Relaxed structures: amorphous Sb18Si18Te64

A learned potential made each cell by melting and quenching, and DFT then relaxed it at 0 K.

A cell of the glass, with its volume free (Sb18Si18Te64), relaxed in r2SCAN+rVV10:
100
Lattice="15.2824 0 0 0 15.2824 0 0 0 15.2824" pbc="T T T"
Te 6.502 11.372 0.153
Sb 12.828 4.53 0.831
Te 10.873 0.261 0.906
Te 3.351 9.285 0.858
Te 1.678 12.992 0.861
Te 15.173 1.252 1.022
Te 9.984 4.861 0.955
Si 1.469 3.204 1.134
Te 3.85 2.453 1.522
Te 7.122 7.522 1.508
Sb 9.451 11.284 1.649
Si 8.527 0.084 1.855
Sb 3.777 14.26 2.407
Te 15.073 8.331 2.518
Te 12.19 11.253 2.629
Sb 2.279 6.61 2.657
Te 11.449 7.827 2.886
Sb 1.983 10.408 2.968
Si 9.939 3.597 3.11
Te 7.877 2.114 3.224
Te 0.537 4.369 3.17
Te 12.177 2.53 3.26
Te 8.78 8.597 3.451
Te 8.277 13.487 3.477
Te 1.463 14.914 3.87
Te 4.977 5.181 4.01
Te 4.589 11.877 3.985
Sb 3.296 2.881 4.313
Te 11.458 13.444 4.273
Te 2.154 8.014 5.089
Te 9.457 5.009 5.187
Te 5.012 0.752 5.404
Si 12.236 7.923 5.354
Te 13.807 9.862 5.588
Te 6.187 8.928 5.661
Te 13.764 13.279 5.918
Te 13.593 5.936 5.983
Te 9.954 10.822 5.995
Si 2.878 14.79 5.953
Te 10.612 0.597 6.101
Si 3.583 12.56 6.231
Te 14.84 1.802 6.262
Sb 11.698 3.732 6.271
Sb 4.342 6.598 6.431
Si 12.94 0.179 6.945
Te 1.621 11.163 6.89
Te 2.224 4.469 7.051
Te 10.388 8.277 7.095
Te 7.205 13.573 7.318
Te 6.942 3.163 7.518
Te 1.364 0.36 7.829
Si 5.853 9.866 7.939
Si 5.203 12.139 7.854
Si 8.86 11.839 8.105
Sb 12.934 10.185 8.526
Te 14.941 8.161 8.832
Sb 4.623 2.406 9.015
Te 10.794 3.704 9.177
Sb 10.113 0.43 9.283
Te 4.217 8.475 9.27
Te 10.712 12.885 9.373
Te 12.947 0.428 9.455
Si 8.298 3.877 9.504
Te 7.837 10.062 9.529
Sb 1.848 5.306 9.692
Sb 2.211 10.535 9.653
Te 7.556 6.273 9.78
Te 4.096 12.707 10.055
Te 14.472 12.003 10.342
Te 0.163 3.073 10.464
Te 6.163 0.734 10.734
Sb 11.389 6.917 10.66
Te 4.221 4.473 10.896
Te 11.55 9.698 11.317
Si 7.822 2.463 11.421
Si 15.019 8.15 11.367
Si 13.982 10.145 11.992
Sb 1.456 14.257 12.037
Sb 13.761 5.991 12.093
Te 9.714 0.958 12.168
Te 2.068 8.195 12.22
Si 7.68 6.104 12.275
Si 0.97 2.69 12.82
Te 10.076 6.038 12.95
Te 6.266 8.108 12.994
Te 14.058 14.633 13.016
Te 2.923 1.158 13.058
Te 6.875 3.915 13.301
Te 2.852 12.399 13.722
Sb 7.805 13.249 13.661
Te 12.36 2.975 13.793
Si 14.479 1.645 13.921
Te 1.443 4.687 14.336
Te 14.388 10.762 14.406
Te 13.119 7.119 14.587
Te 10.062 9.477 14.631
Te 10.469 13.125 14.84
Si 7.614 9.128 14.875
Sb 0.626 8.388 14.951
Te 6.851 0.088 15.215

A cell of the glass, with its volume free (Sb18Si18Te64), relaxed in r2SCAN+rVV10:
100
Lattice="15.3044 0 0 0 15.3044 0 0 0 15.3044" pbc="T T T"
Te 5.396 3.958 0.034
Te 3.966 11.624 0.046
Te 6.313 8.233 0.077
Sb 9.215 1.804 0.347
Te 13.198 3.277 0.336
Te 8.184 6.14 0.547
Te 7.151 15.211 0.715
Sb 11.558 7.076 1
Sb 0.411 5.323 1.089
Te 2.747 7.093 1.285
Te 11.893 12.591 1.292
Sb 1.934 12.984 1.432
Te 0.436 10.579 1.452
Te 2.299 2.651 2.18
Te 9.007 9.519 2.179
Sb 4.201 4.84 2.617
Si 12.341 3.111 2.71
Si 13.873 11.69 2.666
Te 10.596 1.298 2.817
Si 10.54 11.307 3.074
Te 6.773 3.044 3.246
Te 11.714 5.485 3.43
Te 4.022 10.067 3.469
Si 3.137 12.408 3.693
Te 14.796 13.781 3.797
Te 5.117 13.999 3.776
Sb 8.396 5.624 3.914
Te 15.284 7.041 3.92
Te 5.944 7.128 4.096
Te 14.224 2.504 4.238
Te 12.535 10.188 4.216
Sb 7.029 9.766 4.33
Te 9.177 12.903 4.44
Si 1.317 12.642 5.248
Sb 2.404 6.54 5.258
Te 9.514 8.231 5.364
Sb 14.054 5.059 5.614
Si 6.835 2.906 5.736
Sb 11.563 13.786 5.837
Te 0.453 10.387 5.903
Si 4.817 14.758 6.14
Te 2.711 0.829 6.437
Te 8.961 4.094 6.386
Te 4.719 3.935 6.633
Sb 2.977 9.237 6.556
Te 7.004 0.59 6.745
Si 1.26 14.152 7.074
Te 1.094 5.013 7.208
Te 14.369 0.102 7.335
Te 6.99 11.578 7.276
Te 12.486 7.668 7.588
Te 11.841 11.671 7.674
Te 4.571 12.874 7.842
Te 10.491 0.082 7.973
Sb 9.69 7.077 7.963
Te 5.869 7.467 7.966
Te 12.809 3.605 8.282
Si 6.759 9.662 8.935
Te 1.665 8.967 9.115
Sb 5.533 3.28 9.288
Si 13.042 5.895 9.286
Te 1.37 13.2 9.438
Si 11.208 13.426 9.358
Te 9.135 9.348 9.714
Si 14.892 14.98 9.804
Te 3.894 1.063 9.923
Te 3.488 4.908 10.285
Si 4.988 6.905 10.298
Te 8.242 1.014 10.627
Te 15.088 6.277 10.681
Si 3.532 8.661 10.728
Te 5.248 10.566 10.761
Sb 12.625 2.418 10.868
Te 9.785 3.853 10.908
Te 9.464 12.608 11.062
Te 12.931 13.984 11.073
Te 0.177 1.649 11.193
Te 11.322 6.168 11.19
Te 6.798 6.491 11.953
Te 5.72 13.778 12.142
Si 4.867 0.862 12.251
Sb 13.516 4.757 12.446
Si 9.199 14.79 12.438
Te 6.83 2.48 12.588
Te 13.871 10.239 12.694
Te 2.36 8.571 12.907
Te 2.787 12.422 12.914
Sb 7.637 9.332 12.96
Te 0.06 12.587 13.156
Te 10.43 8.773 13.632
Sb 11.415 11.375 13.555
Te 11.035 0.453 13.84
Te 1.53 4.448 13.813
Si 7.545 13.973 13.883
Sb 4.145 6.549 14.011
Te 3.207 0.601 14.148
Te 8.212 11.759 14.783
Te 10.857 4.723 14.865
Si 3.093 2.898 15.112
Te 14.161 7.426 15.231

A cell of the glass, with its volume free (Sb18Si18Te64), relaxed in r2SCAN+rVV10:
100
Lattice="15.2335 0 0 0 15.2335 0 0 0 15.2335" pbc="T T T"
Te 11.032 11.394 0.106
Te 9.768 2.002 0.234
Si 3.102 3.744 0.245
Te 2.604 9.747 0.179
Te 14.502 4.327 0.511
Sb 14.541 0.621 0.733
Te 7.667 14.694 0.748
Sb 6.992 9.926 0.865
Te 14.917 12.945 0.928
Si 3.472 7.52 1.075
Te 14.786 8.962 1.104
Te 5.046 2.473 1.246
Te 5.237 13.232 1.41
Si 12.503 12.819 1.642
Si 1.346 4.102 1.76
Te 7.961 5.199 1.771
Te 11.883 15.196 1.906
Te 12.425 7.734 1.978
Sb 3.284 0.478 2.148
Si 11.165 9.896 2.118
Te 5.362 8.25 2.536
Sb 9.045 2.824 2.895
Te 8.852 9.298 2.986
Te 2.521 6.112 3.078
Te 11.518 4.041 3.36
Te 1.369 2.321 3.498
Te 1.47 10.151 3.572
Te 8.485 13.856 3.687
Te 12.104 11.535 3.814
Si 6.005 13.438 3.837
Te 15.08 13.958 4.322
Te 5.667 3.981 4.764
Sb 12.911 2.109 4.93
Sb 9.82 6.398 4.891
Te 5.787 11.138 4.929
Sb 0.96 7.792 4.963
Te 4.601 15.122 5.137
Sb 8.578 11.403 5.368
Sb 14.973 11.386 5.562
Sb 6.782 1.654 5.907
Te 10.902 0.46 6.051
Te 12.016 7.695 6.177
Te 7.79 8.11 6.194
Te 15.116 0.168 6.734
Te 9.065 4.304 6.727
Te 3.105 8.077 6.825
Te 2.065 3.733 6.883
Te 2.012 12.229 7.12
Te 13.35 3.717 7.24
Sb 4.701 4.72 7.365
Te 7.96 13.535 7.478
Si 12.766 14.813 7.508
Te 12.497 12.308 7.551
Sb 5.347 12.591 7.837
Si 11.125 4.52 8.16
Si 2.043 9.961 8.184
Te 5.764 2.371 8.44
Si 11.084 6.863 8.376
Si 8.92 7.814 8.421
Te 14.933 9.377 8.928
Te 9.366 10.248 9.031
Te 5.849 9.961 9.06
Si 1.593 3.921 9.36
Sb 14.522 12.124 9.632
Te 15.009 5.568 9.796
Te 12.708 0.287 9.921
Te 8.248 0.443 9.929
Te 7.287 6.604 9.882
Si 3.503 10.055 10.017
Te 0.836 1.668 10.201
Te 4.484 13.965 10.339
Te 10.958 3.579 10.532
Te 12.115 7.581 10.525
Sb 10.922 13.373 10.473
Te 3.708 4.658 10.633
Te 2.86 8.128 11.52
Si 3.727 11.85 11.499
Sb 9.934 5.969 11.723
Sb 7.435 13.507 11.71
Te 9.227 9.877 11.773
Te 12.767 11.657 11.77
Te 4.21 2.322 12.026
Sb 6.629 8.839 11.953
Sb 8.768 1.779 12.386
Si 0.249 2.564 12.521
Te 1.373 11.998 12.488
Te 15.004 5.07 12.601
Te 7.402 4.335 12.945
Si 1.452 9.524 13.113
Te 10.044 14.027 13.071
Te 13.671 0.954 13.297
Te 5.441 11.394 13.304
Te 6.405 0.266 13.529
Te 14.397 8.617 13.479
Si 2.3 2.375 13.713
Te 11.29 5.332 14.179
Te 3.885 5.906 14.416
Te 8.04 7.972 14.431
Te 2.246 0.039 14.645
Si 9.061 4.396 14.862

A cell of the glass, with its volume free (Sb18Si18Te64), relaxed in r2SCAN+rVV10:
100
Lattice="15.2522 0 0 0 15.2522 0 0 0 15.2522" pbc="T T T"
Te 3.038 5.579 0.427
Te 6.917 12.959 0.472
Si 14.589 0.649 0.726
Si 11.974 8.412 1.046
Te 8.673 4.005 1.121
Sb 0.101 10.031 1.088
Te 9.09 14.781 1.2
Te 5.233 1.157 1.276
Te 14.48 13.458 1.292
Sb 5.635 5.238 1.439
Te 9.712 8.172 2.147
Sb 11.309 4.054 2.174
Te 2.63 9.835 2.325
Te 3.091 13.705 2.581
Te 13.869 8.179 2.68
Si 14 1.567 2.806
Te 11.475 1.387 3.015
Te 14.513 4.048 2.964
Te 11.449 11.837 3.016
Sb 2.37 7.073 3.071
Sb 5.138 3.08 3.304
Si 0.707 13.563 3.344
Te 5.157 7.154 3.471
Te 6.206 11.736 3.657
Sb 7.156 15.002 3.849
Si 10.115 9.95 3.949
Te 7.935 2.664 4.139
Te 1.798 3.835 4.077
Te 15.226 0.361 4.655
Te 10.479 5.269 4.657
Te 0.178 11.562 4.793
Si 8.103 10.599 5.028
Sb 12.934 12.618 5.588
Te 9.39 14.459 5.552
Te 4.941 0.391 5.69
Te 11.309 8.634 5.746
Te 4.18 11.535 5.828
Te 2.364 8.209 5.91
Te 7.325 8.558 6.268
Si 1.13 4.514 6.458
Te 14.323 5.963 6.522
Te 5.213 5.184 6.607
Si 8.668 12.277 6.554
Te 12.291 1.878 6.726
Si 10.525 3.748 6.677
Te 8.16 2.81 6.962
Si 2.842 6.007 6.992
Si 12.15 10.575 7.071
Si 4.948 13.639 7.147
Sb 4.917 9.382 7.629
Te 1 2.49 7.947
Si 6.948 12.871 8.021
Te 14.347 13.582 8.252
Te 10.311 11.719 8.381
Si 13.813 2.725 8.587
Te 10.884 5.332 8.636
Si 13.381 5.011 8.678
Te 13.578 9.415 8.734
Te 3.298 14.511 8.791
Te 2.105 10.76 9.008
Si 5.012 5.027 9.14
Te 8.009 14.883 9.126
Te 4.825 2.536 9.49
Te 2.855 6.303 9.497
Sb 11.996 14.699 9.528
Te 6.333 11.093 9.669
Te 7.032 6.335 9.976
Sb 14.605 11.806 10.487
Sb 8.766 2.61 10.725
Te 13.537 1.53 10.758
Te 14.286 6.18 10.766
Sb 3.381 12.546 10.826
Te 10 9.049 11.208
Si 6.243 2.281 11.54
Te 1.625 9.357 11.5
Te 12.166 12.863 11.665
Sb 7.887 13.831 11.709
Te 0.669 4.207 11.861
Te 4.163 8.272 11.969
Te 1.126 13.749 12.056
Te 9.796 0.554 12.39
Si 7.261 5.665 12.43
Te 9.551 4.646 12.505
Te 5.612 0.056 12.607
Sb 12.42 8.658 12.576
Sb 7.829 9.851 12.795
Te 5.478 4.04 13.201
Te 12.846 0.391 14.212
Te 4.491 11.421 14.154
Te 12.416 3.111 14.308
Te 7.162 7.437 14.259
Te 0.901 8.175 14.307
Te 11.933 6.622 14.508
Sb 15.056 4.186 14.568
Sb 3.737 8.561 14.838
Te 12.25 10.484 14.817
Te 9.135 11.417 14.787
Te 2.43 13.049 14.985
Sb 7.715 1.626 15.052
Te 1.355 1.853 15.07

A cell of the glass, with its volume free (Sb18Si18Te64), relaxed in r2SCAN+rVV10:
100
Lattice="15.3524 0 0 0 15.3524 0 0 0 15.3524" pbc="T T T"
Te 2.437 4.253 0.227
Sb 11.092 6.567 0.229
Te 4.749 7.9 0.315
Te 1.289 0.421 0.373
Si 2.319 8.502 0.542
Sb 13.097 2.208 0.67
Te 11.779 12.865 0.683
Te 8.435 3.31 0.927
Te 4.488 12.124 0.968
Sb 4.96 5.158 1.15
Te 8.933 9.67 1.12
Te 0.104 11.915 1.252
Sb 10.387 1.358 1.358
Sb 14.988 6.294 1.36
Si 2.685 2.147 1.601
Te 12.822 8.033 1.936
Te 5.11 1.608 2.036
Te 8.056 6.614 2.367
Te 1.436 8.018 2.816
Si 8.851 4.339 3.209
Te 7.537 12.978 3.159
Si 8.025 10.528 3.311
Te 2.324 13.704 3.322
Te 11.365 4.056 3.374
Sb 10.457 14.134 3.432
Te 13.173 0.303 3.52
Te 1.48 2.442 3.801
Te 4.402 5.449 3.896
Te 5.76 9.508 4.03
Si 6.312 7.048 4.156
Te 11.588 11.511 4.227
Te 15.063 13.837 4.592
Si 2.74 0.407 4.696
Te 5.186 0.924 4.875
Si 9.57 10.247 5.045
Sb 13.087 8.6 5.333
Te 13.925 5.872 5.432
Te 10.367 7.863 5.409
Te 9.537 0.525 5.522
Sb 7.614 3.748 5.539
Te 0.621 10.904 5.51
Sb 11.726 2.304 5.728
Te 7.138 6.427 6.417
Te 4.434 12.124 6.74
Te 13.047 13.349 6.969
Te 1.982 15.199 7.032
Te 8.671 11.344 7.14
Te 9.869 4.041 7.213
Si 2.382 10.824 7.366
Te 0.409 3.114 7.455
Sb 6.201 10.001 7.524
Si 14.497 11.287 7.56
Te 2.946 8.422 7.798
Sb 4.618 0.318 7.93
Sb 15.011 5.822 8
Te 13.13 9.278 8.12
Te 4.449 3.012 8.789
Te 12.063 1.529 8.924
Te 8.397 1.45 9.226
Si 13.048 14.586 9.218
Te 0.956 11.691 9.307
Si 14.468 2.174 9.415
Te 12.637 5.306 9.494
Te 5.726 6.873 9.709
Te 9.735 7.971 9.711
Te 11.1 13.171 10.015
Sb 7.859 4.11 10.212
Sb 1.335 8.239 10.168
Te 6.553 10.819 10.272
Te 15.267 15.254 10.276
Te 3.848 13.939 10.351
Si 7.418 8.495 10.643
Te 2.252 5.64 10.758
Te 7.756 14.824 11.07
Si 4.59 2.28 11.176
Te 14.26 3.933 11.219
Si 5.408 0.139 11.628
Te 10.049 4.389 12.044
Si 9.867 6.914 12.005
Te 3.128 9.393 12.045
Te 2.219 2.077 12.09
Sb 4.419 6.78 12.207
Te 13.838 11.703 12.42
Si 11.529 12.707 12.428
Te 6.138 3.767 12.492
Te 2.155 13.248 12.606
Te 9.582 11.165 12.793
Te 7.738 7.86 13.085
Te 11.871 7.904 13.192
Te 13.442 0.667 13.645
Si 2.702 0.145 13.684
Te 5.979 11.438 13.994
Si 11.581 14.401 14.026
Te 5.165 0.034 14.137
Te 9.39 0.258 14.27
Te 0.597 7.505 14.313
Te 12.907 4.669 14.569
Sb 13.445 10.676 15.042
Sb 2.248 11.038 15.045
Sb 8.47 12.186 15.232

A cell of the glass, with its volume free (Sb18Si18Te64), relaxed in r2SCAN+rVV10:
100
Lattice="15.3306 0 0 0 15.3306 0 0 0 15.3306" pbc="T T T"
Sb 0.517 4.327 0.056
Te 3.994 5.489 0.071
Sb 6.894 5.75 0.427
Te 12.637 15.113 0.948
Sb 9.127 1.704 1.027
Si 12.035 5.55 1.024
Si 3.522 9.851 0.998
Te 7.17 14.914 1.105
Te 6.032 9.349 1.226
Te 14.247 6.701 1.284
Te 9.847 6.735 1.666
Te 3.409 12.235 1.895
Te 14.438 11.231 2.078
Te 4.116 2.006 2.37
Te 2.257 8.268 2.445
Te 10.25 11.629 2.499
Te 11.892 3.547 2.569
Si 1.108 12.365 2.995
Te 1.102 14.897 2.988
Te 7.847 3.16 3.16
Si 9.785 4.751 3.272
Sb 12.26 13.691 3.341
Te 4.888 4.569 3.435
Sb 8.202 13.721 3.693
Te 10.244 0.312 4.04
Te 12.218 8.476 3.99
Te 2.272 5.099 4.335
Si 10.963 10.628 4.696
Sb 3.928 9.264 4.764
Te 14.454 15.31 4.898
Te 5.795 7.179 5.034
Te 6.265 0.433 5.074
Te 1.785 2.533 5.145
Sb 14.985 8.135 5.373
Te 1.282 11.624 5.397
Te 9.467 5.401 5.681
Te 14.347 5.392 5.653
Te 4.025 14.142 5.704
Si 10.623 7.645 5.804
Te 9.005 9.573 5.908
Te 11.846 12.367 6.349
Sb 14.63 13.152 6.781
Te 2.296 8.392 6.952
Sb 3.864 5.976 7.143
Te 5.646 10.546 7.093
Te 5.575 3.267 7.296
Te 7.761 15.191 7.353
Te 11.947 3.002 7.651
Si 11.912 7.386 7.716
Te 13.794 9.051 7.735
Sb 2.897 2.145 7.76
Si 12.996 5.301 7.773
Sb 5.11 13.306 8.206
Te 1.773 4.543 8.758
Te 2.433 12.293 8.791
Si 6.415 1.468 8.878
Te 0.104 0.462 9.082
Si 5.028 9.465 9.288
Te 5.377 6.991 9.408
Te 11.23 15.117 9.463
Te 10.433 7.749 9.693
Sb 13.105 1.905 10.024
Te 14.077 5.478 10.05
Te 12.968 11.611 10.037
Te 4.541 0.378 10.108
Te 8.146 2.553 10.336
Si 3.086 10.391 10.314
Te 1.202 8.765 10.447
Te 7.022 10.188 10.671
Te 8.232 13.507 10.746
Sb 0.36 13.353 10.983
Si 9.339 0.462 11.135
Si 11.943 6.355 11.171
Sb 1.946 3.161 11.67
Te 4.697 3.796 11.705
Te 14.616 10.413 12.006
Sb 11.705 13.347 12.098
Te 10.482 4.608 12.273
Si 3.543 11.25 12.473
Sb 4.047 6.427 12.66
Si 5.896 11.135 12.737
Te 13.98 14.969 12.674
Te 1.1 5.658 12.887
Te 2.594 13.554 12.86
Si 7.089 13.178 13.042
Te 7.036 7.093 13.179
Te 12.924 7.404 13.263
Te 10.397 0.739 13.354
Te 6.004 0.021 13.517
Te 2.512 9.456 14.029
Te 9.292 9.997 13.952
Te 13.69 3.115 14.066
Si 12.168 5.12 14.072
Si 6.852 9.498 14.158
Te 12.648 11.435 14.195
Te 1.885 1.738 14.32
Te 7.775 3.411 14.421
Sb 4.562 2.619 14.938
Te 8.618 12.607 15.006
Sb 14.502 13.269 15.253
